Relaxed structures: Fr2RbLuF6

Films of Fr2RbLuF6 with (110) faces were cut to different thicknesses. Each has the bulk's composition, and bare surfaces. Indices refer to the conventional cell of the ordered crystal (Fm-3m). The in-plane lattice was held at the bulk's, and all atoms relaxed.

Fr2RbLuF6 (Fm-3m), relaxed in PBEsol:
{"group": "Fm-3m", "cell": {"a": 9.585}, "sites": [["F", "24e", 0, 0, 0.2782], ["Fr", "8c", 0.25, 0.25, 0.25], ["Lu", "4b", 0, 0, 0.5], ["Rb", "4a", 0, 0, 0]]}

Fr2RbLuF6 (Fm-3m), relaxed in r2SCAN:
{"group": "Fm-3m", "cell": {"a": 9.632}, "sites": [["F", "24e", 0, 0, 0.2789], ["Fr", "8c", 0.25, 0.25, 0.25], ["Lu", "4b", 0, 0, 0.5], ["Rb", "4a", 0, 0, 0]]}

Fr2RbLuF6 (Fm-3m), relaxed in r2SCAN+D3(BJ)-ATM:
{"group": "Fm-3m", "cell": {"a": 9.596}, "sites": [["F", "24e", 0, 0, 0.2784], ["Fr", "8c", 0.25, 0.25, 0.25], ["Lu", "4b", 0, 0, 0.5], ["Rb", "4a", 0, 0, 0]]}

The (110) surface of Fr2RbLuF6 (Fm-3m), 6.8 Å film, relaxed in HSE06:
20
Lattice="6.879 0 0 0 9.7284 0 0 0 19.3957" pbc="T T F"
F 1.769 0 6.988
F 5.11 0 6.988
Rb 3.439 4.864 7.773
Fr 0 2.143 8.072
Fr 0 7.585 8.072
Lu 3.439 0 8.258
F 3.439 2.163 8.285
F 3.439 7.565 8.285
F 1.446 4.864 9.497
F 5.433 4.864 9.497
F 1.993 0 9.898
F 4.886 0 9.898
F 0 2.701 11.111
Lu 0 4.864 11.138
F 0 7.027 11.111
Fr 3.439 2.721 11.324
Fr 3.439 7.007 11.324
Rb 0 0 11.622
F 1.67 4.864 12.408
F 5.209 4.864 12.408

The (110) surface of Fr2RbLuF6 (Fm-3m), 6.8 Å film, relaxed in PBEsol:
20
Lattice="6.7779 0 0 0 9.5855 0 0 0 19.3957" pbc="T T F"
F 1.724 0 7.009
F 5.054 0 7.009
Rb 3.389 4.793 7.751
Fr 0 2.106 8.139
Fr 0 7.48 8.139
Lu 3.389 0 8.264
F 3.389 2.151 8.294
F 3.389 7.435 8.294
F 1.437 4.793 9.49
F 5.341 4.793 9.49
F 1.952 0 9.906
F 4.826 0 9.906
F 0 2.642 11.102
Lu 0 4.793 11.131
F 0 6.944 11.102
Fr 3.389 2.687 11.256
Fr 3.389 6.898 11.256
Rb 0 0 11.645
F 1.665 4.793 12.387
F 5.113 4.793 12.387

The (110) surface of Fr2RbLuF6 (Fm-3m), 6.8 Å film, relaxed in r2SCAN:
20
Lattice="6.8117 0 0 0 9.6331 0 0 0 19.3957" pbc="T T F"
F 1.744 0 6.969
F 5.067 0 6.969
Rb 3.406 4.817 7.747
Fr 0 2.133 8.122
Fr 0 7.5 8.122
Lu 3.406 0 8.233
F 3.406 2.155 8.272
F 3.406 7.478 8.272
F 1.445 4.817 9.522
F 5.366 4.817 9.522
F 1.961 0 9.874
F 4.851 0 9.874
F 0 2.662 11.124
F 0 6.971 11.124
Lu 0 4.817 11.162
Fr 3.406 2.684 11.274
Fr 3.406 6.949 11.274
Rb 0 0 11.649
F 1.662 4.817 12.426
F 5.15 4.817 12.426

The (110) surface of Fr2RbLuF6 (Fm-3m), 6.8 Å film, relaxed in r2SCAN+D3(BJ)-ATM:
20
Lattice="6.7854 0 0 0 9.5959 0 0 0 19.3957" pbc="T T F"
F 1.735 0 6.96
F 5.051 0 6.96
Rb 3.393 4.798 7.739
Fr 0 2.129 8.123
Fr 0 7.467 8.123
Lu 3.393 0 8.227
F 3.393 2.152 8.271
F 3.393 7.444 8.271
F 1.447 4.798 9.53
F 5.338 4.798 9.53
F 1.946 0 9.866
F 4.84 0 9.866
F 0 2.646 11.125
F 0 6.95 11.125
Lu 0 4.798 11.168
Fr 3.393 2.669 11.273
Fr 3.393 6.927 11.273
Rb 0 0 11.657
F 1.658 4.798 12.435
F 5.127 4.798 12.435

The (110) surface of Fr2RbLuF6 (Fm-3m), 10.2 Å film, relaxed in HSE06:
30
Lattice="6.879 0 0 0 9.7284 0 0 0 22.7846" pbc="T T F"
F 1.739 0 6.717
F 5.14 0 6.717
Lu 3.439 0 7.948
Fr 0 2.091 7.998
Rb 3.439 4.864 8.042
Fr 0 7.637 7.998
F 3.439 2.158 8.084
F 3.439 7.57 8.084
F 1.97 0 9.56
F 4.909 0 9.56
F 1.499 4.864 9.848
F 5.38 4.864 9.848
Rb 0 0 11.392
Fr 3.439 2.318 11.392
F 0 2.723 11.392
Lu 0 4.864 11.392
F 0 7.006 11.392
Fr 3.439 7.41 11.392
F 1.499 4.864 12.936
F 5.38 4.864 12.936
F 1.97 0 13.225
F 4.909 0 13.225
F 3.439 2.158 14.701
Rb 3.439 4.864 14.742
F 3.439 7.57 14.701
Lu 3.439 0 14.837
Fr 0 2.091 14.786
Fr 0 7.637 14.786
F 1.739 0 16.067
F 5.14 0 16.067

The (110) surface of Fr2RbLuF6 (Fm-3m), 10.2 Å film, relaxed in PBEsol:
30
Lattice="6.7779 0 0 0 9.5855 0 0 0 22.7846" pbc="T T F"
F 1.682 0 6.791
F 5.096 0 6.791
Lu 3.389 0 7.991
Fr 0 2.055 8.121
Rb 3.389 4.793 8.055
Fr 0 7.53 8.121
F 3.389 2.141 8.15
F 3.389 7.444 8.15
F 1.942 0 9.611
F 4.836 0 9.611
F 1.489 4.793 9.859
F 5.289 4.793 9.859
Rb 0 0 11.392
Fr 3.389 2.295 11.392
F 0 2.665 11.392
Lu 0 4.793 11.392
F 0 6.921 11.392
Fr 3.389 7.29 11.392
F 1.489 4.793 12.926
F 5.289 4.793 12.926
F 1.942 0 13.174
F 4.836 0 13.174
F 3.389 2.141 14.634
F 3.389 7.444 14.634
Fr 0 2.055 14.663
Rb 3.389 4.793 14.73
Fr 0 7.53 14.663
Lu 3.389 0 14.793
F 1.682 0 15.993
F 5.096 0 15.993

The (110) surface of Fr2RbLuF6 (Fm-3m), 10.2 Å film, relaxed in r2SCAN:
30
Lattice="6.8117 0 0 0 9.6331 0 0 0 22.7846" pbc="T T F"
F 1.703 0 6.764
F 5.109 0 6.764
Lu 3.406 0 7.973
Rb 3.406 4.817 8.028
Fr 0 2.096 8.104
F 3.406 2.146 8.136
Fr 0 7.537 8.104
F 3.406 7.487 8.136
F 1.954 0 9.592
F 4.858 0 9.592
F 1.489 4.817 9.854
F 5.322 4.817 9.854
Rb 0 0 11.392
Fr 3.406 2.319 11.392
F 0 2.688 11.392
Lu 0 4.817 11.392
F 0 6.946 11.392
Fr 3.406 7.315 11.392
F 1.489 4.817 12.931
F 5.322 4.817 12.931
F 1.954 0 13.192
F 4.858 0 13.192
F 3.406 2.146 14.648
F 3.406 7.487 14.648
Fr 0 2.096 14.68
Fr 0 7.537 14.68
Lu 3.406 0 14.811
Rb 3.406 4.817 14.756
F 1.703 0 16.021
F 5.109 0 16.021

The (110) surface of Fr2RbLuF6 (Fm-3m), 10.2 Å film, relaxed in r2SCAN+D3(BJ)-ATM:
30
Lattice="6.7854 0 0 0 9.5959 0 0 0 22.7846" pbc="T T F"
F 1.69 0 6.764
F 5.095 0 6.764
Lu 3.393 0 7.974
Rb 3.393 4.798 8.014
Fr 0 2.096 8.116
F 3.393 2.143 8.141
Fr 0 7.5 8.116
F 3.393 7.453 8.141
F 1.943 0 9.593
F 4.842 0 9.593
F 1.49 4.798 9.854
F 5.296 4.798 9.854
Rb 0 0 11.392
Fr 3.393 2.313 11.392
F 0 2.672 11.392
Lu 0 4.798 11.392
F 0 6.924 11.392
Fr 3.393 7.282 11.392
F 1.49 4.798 12.931
F 5.296 4.798 12.931
F 1.943 0 13.192
F 4.842 0 13.192
F 3.393 2.143 14.644
F 3.393 7.453 14.644
Fr 0 2.096 14.668
Fr 0 7.5 14.668
Lu 3.393 0 14.811
Rb 3.393 4.798 14.771
F 1.69 0 16.02
F 5.095 0 16.02

The (110) surface of Fr2RbLuF6 (Fm-3m), 13.6 Å film, relaxed in HSE06:
40
Lattice="6.879 0 0 0 9.7284 0 0 0 26.1736" pbc="T T F"
F 1.755 0 6.803
F 5.124 0 6.803
Rb 3.439 4.864 7.854
Fr 0 2.096 8.046
Fr 0 7.633 8.046
Lu 3.439 0 8.051
F 3.439 2.157 8.177
F 3.439 7.571 8.177
F 1.474 4.864 9.611
F 5.405 4.864 9.611
F 1.98 0 9.679
F 4.899 0 9.679
F 0 2.722 11.218
Lu 0 4.864 11.173
F 0 7.007 11.218
Fr 3.439 2.369 11.364
Fr 3.439 7.36 11.364
Rb 0 0 11.562
F 1.537 4.864 12.661
F 5.342 4.864 12.661
F 1.902 0 13.512
F 4.977 0 13.512
Rb 3.439 4.864 14.612
Fr 0 2.495 14.81
Fr 0 7.233 14.81
Lu 3.439 0 15.001
F 3.439 2.143 14.956
F 3.439 7.586 14.956
F 1.46 4.864 16.495
F 5.419 4.864 16.495
F 1.966 0 16.563
F 4.913 0 16.563
F 0 2.707 17.996
F 0 7.022 17.996
Fr 3.439 2.769 18.128
Lu 0 4.864 18.123
Fr 3.439 6.96 18.128
Rb 0 0 18.319
F 1.684 4.864 19.371
F 5.195 4.864 19.371

The (110) surface of Fr2RbLuF6 (Fm-3m), 13.6 Å film, relaxed in PBEsol:
40
Lattice="6.7779 0 0 0 9.5855 0 0 0 26.1736" pbc="T T F"
F 1.712 0 6.879
F 5.066 0 6.879
Rb 3.389 4.793 7.885
Lu 3.389 0 8.113
Fr 0 2.046 8.179
Fr 0 7.539 8.179
F 3.389 2.142 8.276
F 3.389 7.444 8.276
F 1.471 4.793 9.649
F 5.307 4.793 9.649
F 1.938 0 9.74
F 4.84 0 9.74
Lu 0 4.793 11.197
F 0 2.662 11.253
F 0 6.923 11.253
Fr 3.389 2.336 11.392
Fr 3.389 7.25 11.392
Rb 0 0 11.603
F 1.521 4.793 12.683
F 5.257 4.793 12.683
F 1.868 0 13.49
F 4.91 0 13.49
Rb 3.389 4.793 14.57
Fr 0 2.457 14.781
Fr 0 7.129 14.781
F 3.389 2.131 14.921
F 3.389 7.455 14.921
Lu 3.389 0 14.976
F 1.451 4.793 16.434
F 5.327 4.793 16.434
F 1.918 0 16.525
F 4.86 0 16.525
F 0 2.651 17.897
F 0 6.934 17.897
Fr 3.389 2.746 17.995
Fr 3.389 6.839 17.995
Lu 0 4.793 18.061
Rb 0 0 18.289
F 1.677 4.793 19.295
F 5.101 4.793 19.295

The (110) surface of Fr2RbLuF6 (Fm-3m), 13.6 Å film, relaxed in r2SCAN:
40
Lattice="6.8117 0 0 0 9.6331 0 0 0 26.1736" pbc="T T F"
F 1.728 0 6.84
F 5.083 0 6.84
Rb 3.406 4.817 7.861
Lu 3.406 0 8.081
Fr 0 2.088 8.143
Fr 0 7.545 8.143
F 3.406 2.148 8.235
F 3.406 7.486 8.235
F 1.953 0 9.707
F 4.859 0 9.707
F 1.477 4.817 9.656
F 5.335 4.817 9.656
Lu 0 4.817 11.206
F 0 2.684 11.258
F 0 6.949 11.258
Fr 3.406 2.354 11.39
Fr 3.406 7.279 11.39
Rb 0 0 11.575
F 1.521 4.817 12.693
F 5.29 4.817 12.693
F 1.884 0 13.481
F 4.927 0 13.481
Rb 3.406 4.817 14.599
Fr 0 2.462 14.784
Fr 0 7.171 14.784
F 3.406 2.132 14.916
F 3.406 7.501 14.916
Lu 3.406 0 14.968
F 1.929 0 16.517
F 4.883 0 16.517
F 1.453 4.817 16.466
F 5.359 4.817 16.466
F 0 2.669 17.939
F 0 6.964 17.939
Fr 3.406 2.728 18.03
Fr 3.406 6.905 18.03
Lu 0 4.817 18.093
Rb 0 0 18.313
F 1.677 4.817 19.334
F 5.134 4.817 19.334

The (110) surface of Fr2RbLuF6 (Fm-3m), 13.6 Å film, relaxed in r2SCAN+D3(BJ)-ATM:
40
Lattice="6.7854 0 0 0 9.5959 0 0 0 26.1736" pbc="T T F"
F 1.716 0 6.841
F 5.069 0 6.841
Rb 3.393 4.798 7.853
Lu 3.393 0 8.083
Fr 0 2.088 8.151
F 3.393 2.144 8.24
Fr 0 7.508 8.151
F 3.393 7.452 8.24
F 1.943 0 9.709
F 4.842 0 9.709
F 1.478 4.798 9.661
F 5.307 4.798 9.661
Lu 0 4.798 11.208
F 0 2.669 11.262
F 0 6.927 11.262
Fr 3.393 2.347 11.394
Fr 3.393 7.249 11.394
Rb 0 0 11.574
F 1.519 4.798 12.695
F 5.266 4.798 12.695
F 1.873 0 13.479
F 4.912 0 13.479
Rb 3.393 4.798 14.599
Fr 0 2.451 14.779
Fr 0 7.145 14.779
F 3.393 2.129 14.911
F 3.393 7.467 14.911
Lu 3.393 0 14.966
F 1.915 0 16.513
F 4.871 0 16.513
F 1.45 4.798 16.465
F 5.336 4.798 16.465
F 0 2.654 17.933
F 0 6.942 17.933
Fr 3.393 2.71 18.022
Fr 3.393 6.886 18.022
Lu 0 4.798 18.091
Rb 0 0 18.32
F 1.676 4.798 19.332
F 5.109 4.798 19.332
